Relaxed surfaces of Ti3O5 (C2/m)

Miller indices refer to the conventional cell with roughly a = 9.8 Å, b = 3.8 Å, c = 9.4 Å, beta = 91.9°. A slab's termination, or an adsorbate's site, needn't be the most stable one. Unless it was free, the lattice is the bulk crystal's, which may come from another functional.

A (110) slab (40 O and 24 Ti atoms), relaxed in RPBE:
64
Lattice="5.3325 0 0 -0.4271 18.8805 0 0 0 21.2465" pbc="T T F"
O 1.754 3.28 7.386
O 1.541 12.72 7.386
O 2.649 0.626 7.578
O 2.435 10.066 7.578
O 3.173 7.152 7.972
O 2.959 16.592 7.972
Ti 3.205 2.41 8.105
Ti 2.992 11.85 8.105
O 4.304 4.151 8.226
O 4.09 13.591 8.226
O 5.025 1.395 8.491
Ti 3.863 9.038 8.453
O 4.811 10.835 8.491
Ti 3.65 18.479 8.453
O 0.229 7.989 8.833
O 0.015 17.43 8.833
Ti 0.659 3.559 8.858
Ti 4.583 6.111 8.863
Ti 0.446 12.999 8.858
Ti 4.369 15.552 8.863
O 1.084 5.362 9.169
O 0.87 14.802 9.169
Ti 1.435 0.326 9.255
Ti 1.222 9.766 9.255
Ti 1.932 7.155 9.514
Ti 1.719 16.596 9.514
O 2.25 2.321 9.72
O 2.036 11.761 9.72
O 3.017 8.95 10.118
O 2.804 18.39 10.118
O 3.675 6.145 10.398
O 3.462 15.585 10.398
O 0.038 3.264 10.849
O -0.176 12.704 10.849
O 0.696 0.459 11.128
O 0.482 9.899 11.128
O 1.463 7.088 11.526
O 1.25 16.528 11.526
Ti 1.781 2.253 11.732
Ti 1.567 11.693 11.732
Ti 2.278 9.082 11.992
Ti 2.064 18.523 11.992
O 2.629 4.047 12.077
O 2.416 13.487 12.077
O 3.484 1.419 12.414
Ti 4.463 3.297 12.383
Ti 3.054 5.85 12.389
O 3.271 10.859 12.414
Ti 4.249 12.737 12.383
Ti 2.84 15.29 12.389
Ti 5.183 0.37 12.793
O 4.021 8.013 12.756
Ti 4.969 9.81 12.793
O 3.807 17.454 12.756
O 4.742 5.258 13.021
O 4.528 14.698 13.021
Ti 0.508 6.998 13.141
Ti 0.294 16.439 13.141
O 0.54 2.257 13.275
O 0.327 11.697 13.275
O 1.064 8.782 13.669
O 0.851 18.223 13.669
O 1.959 6.129 13.86
O 1.745 15.569 13.86

A (110) slab with H added as an adsorbate (1 H, 40 O and 24 Ti atoms), relaxed in RPBE with the first 32 atoms held:
65
Lattice="5.3325 0 0 -0.4271 18.8805 0 0 0 21.2465" pbc="T T F"
O 1.754 3.28 6.136
O 1.541 12.72 6.136
O 2.649 0.626 6.328
O 2.435 10.066 6.328
O 3.173 7.152 6.722
O 2.959 16.592 6.722
Ti 3.205 2.41 6.855
Ti 2.992 11.85 6.855
O 4.304 4.151 6.976
O 4.09 13.591 6.976
O 5.025 1.395 7.241
Ti 3.863 9.038 7.203
O 4.811 10.835 7.241
Ti 3.65 18.479 7.203
Ti 0.659 3.559 7.608
Ti 4.583 6.111 7.613
O 0.229 7.989 7.583
Ti 0.446 12.999 7.608
Ti 4.369 15.552 7.613
O 0.015 17.43 7.583
O 1.084 5.362 7.919
O 0.87 14.802 7.919
Ti 1.435 0.326 8.005
Ti 1.222 9.766 8.005
Ti 1.932 7.155 8.264
Ti 1.719 16.596 8.264
O 2.25 2.321 8.47
O 2.036 11.761 8.47
O 3.017 8.95 8.868
O 2.804 18.39 8.868
O 3.675 6.145 9.148
O 3.462 15.585 9.148
O 0.046 3.286 9.6
O -0.179 12.707 9.592
O 0.697 0.471 9.876
O 0.452 9.889 9.863
O 1.426 7.08 10.257
O 1.225 16.514 10.267
Ti 1.765 2.288 10.502
Ti 1.55 11.686 10.479
Ti 2.238 9.095 10.732
Ti 2.051 18.493 10.737
O 2.403 13.485 10.831
O 2.608 4.061 10.873
Ti 4.451 3.354 11.138
Ti 3.15 5.915 11.063
Ti 4.233 12.76 11.124
Ti 2.829 15.302 11.143
O 3.443 1.417 11.178
O 3.251 10.86 11.179
Ti 5.136 0.352 11.513
O 3.957 7.977 11.523
O 3.773 17.424 11.483
Ti 4.986 9.834 11.553
O 4.819 5.203 11.789
Ti 0.35 7.013 11.774
O 4.518 14.678 11.778
Ti 0.27 16.433 11.882
O 0.501 2.233 12.007
O 0.294 11.694 12.028
O 1.044 8.758 12.424
O 0.819 18.223 12.403
O 1.732 15.576 12.609
O 1.998 6.211 12.761
H 2.36 6.926 13.313

A (110) slab with H added as an adsorbate (1 H, 40 O and 24 Ti atoms), relaxed in RPBE with the first 32 atoms held:
65
Lattice="5.3325 0 0 -0.4271 18.8805 0 0 0 21.2465" pbc="T T F"
O 1.754 3.28 6.136
O 1.541 12.72 6.136
O 2.649 0.626 6.328
O 2.435 10.066 6.328
O 3.173 7.152 6.722
O 2.959 16.592 6.722
Ti 3.205 2.41 6.855
Ti 2.992 11.85 6.855
O 4.304 4.151 6.976
O 4.09 13.591 6.976
O 5.025 1.395 7.241
Ti 3.863 9.038 7.203
O 4.811 10.835 7.241
Ti 3.65 18.479 7.203
Ti 0.659 3.559 7.608
Ti 4.583 6.111 7.613
O 0.229 7.989 7.583
Ti 0.446 12.999 7.608
Ti 4.369 15.552 7.613
O 0.015 17.43 7.583
O 1.084 5.362 7.919
O 0.87 14.802 7.919
Ti 1.435 0.326 8.005
Ti 1.222 9.766 8.005
Ti 1.932 7.155 8.264
Ti 1.719 16.596 8.264
O 2.25 2.321 8.47
O 2.036 11.761 8.47
O 3.017 8.95 8.868
O 2.804 18.39 8.868
O 3.675 6.145 9.148
O 3.462 15.585 9.148
O 0.062 3.256 9.605
O -0.165 12.694 9.599
O 0.934 0.488 9.923
O 0.482 9.887 9.878
O 1.462 7.081 10.276
O 1.271 16.507 10.281
Ti 1.794 2.267 10.488
Ti 1.571 11.675 10.481
Ti 2.278 9.069 10.741
O 2.646 4.06 10.799
O 2.426 13.468 10.83
Ti 2.134 18.459 10.806
O 3.491 1.423 11.131
Ti 4.475 3.29 11.134
Ti 3.081 5.867 11.14
Ti 4.265 12.727 11.136
Ti 2.855 15.267 11.13
O 3.272 10.844 11.164
O 4.019 7.987 11.498
Ti 4.962 9.788 11.54
O 3.824 17.413 11.502
O 4.552 14.67 11.748
O 4.757 5.242 11.771
Ti 5.034 0.367 11.902
Ti 0.522 6.981 11.897
Ti 0.314 16.411 11.886
O 0.609 2.273 11.99
O 0.328 11.677 12.022
O 1.064 8.769 12.418
O 0.903 18.238 12.362
O 1.979 6.121 12.608
O 1.756 15.55 12.609
H 4.375 0.512 13.486

A (110) slab with H added as an adsorbate (1 H, 40 O and 24 Ti atoms), relaxed in RPBE with the first 32 atoms held:
65
Lattice="5.3325 0 0 -0.4271 18.8805 0 0 0 21.2465" pbc="T T F"
O 1.754 3.28 6.136
O 1.541 12.72 6.136
O 2.649 0.626 6.328
O 2.435 10.066 6.328
O 3.173 7.152 6.722
O 2.959 16.592 6.722
Ti 3.205 2.41 6.855
Ti 2.992 11.85 6.855
O 4.304 4.151 6.976
O 4.09 13.591 6.976
O 5.025 1.395 7.241
Ti 3.863 9.038 7.203
O 4.811 10.835 7.241
Ti 3.65 18.479 7.203
Ti 0.659 3.559 7.608
Ti 4.583 6.111 7.613
O 0.229 7.989 7.583
Ti 0.446 12.999 7.608
Ti 4.369 15.552 7.613
O 0.015 17.43 7.583
O 1.084 5.362 7.919
O 0.87 14.802 7.919
Ti 1.435 0.326 8.005
Ti 1.222 9.766 8.005
Ti 1.932 7.155 8.264
Ti 1.719 16.596 8.264
O 2.25 2.321 8.47
O 2.036 11.761 8.47
O 3.017 8.95 8.868
O 2.804 18.39 8.868
O 3.675 6.145 9.148
O 3.462 15.585 9.148
O 0.136 3.312 9.594
O -0.149 12.701 9.6
O 0.484 9.891 9.879
O 0.964 0.467 10.001
O 1.458 7.081 10.278
O 1.321 16.537 10.294
Ti 1.806 2.346 10.462
Ti 1.583 11.678 10.483
Ti 2.28 9.069 10.742
O 2.465 13.461 10.825
O 3.55 1.556 10.886
O 2.677 4.087 10.857
Ti 2.306 18.499 11.013
Ti 4.515 3.342 11.121
Ti 4.285 12.741 11.139
Ti 3.113 5.947 11.162
O 3.274 10.851 11.171
Ti 2.888 15.296 11.152
O 3.886 17.252 11.341
O 4.02 7.971 11.495
Ti 4.958 9.791 11.536
Ti 5.126 0.385 11.634
O 4.786 5.269 11.784
O 4.584 14.63 11.77
Ti 0.314 16.401 11.848
Ti 0.537 6.992 11.908
O 0.55 2.278 12.014
O 0.331 11.67 12.02
O 1.066 8.789 12.422
O 0.836 18.178 12.414
O 2.007 6.164 12.631
O 1.797 15.546 12.601
H 3.595 0.142 12.681
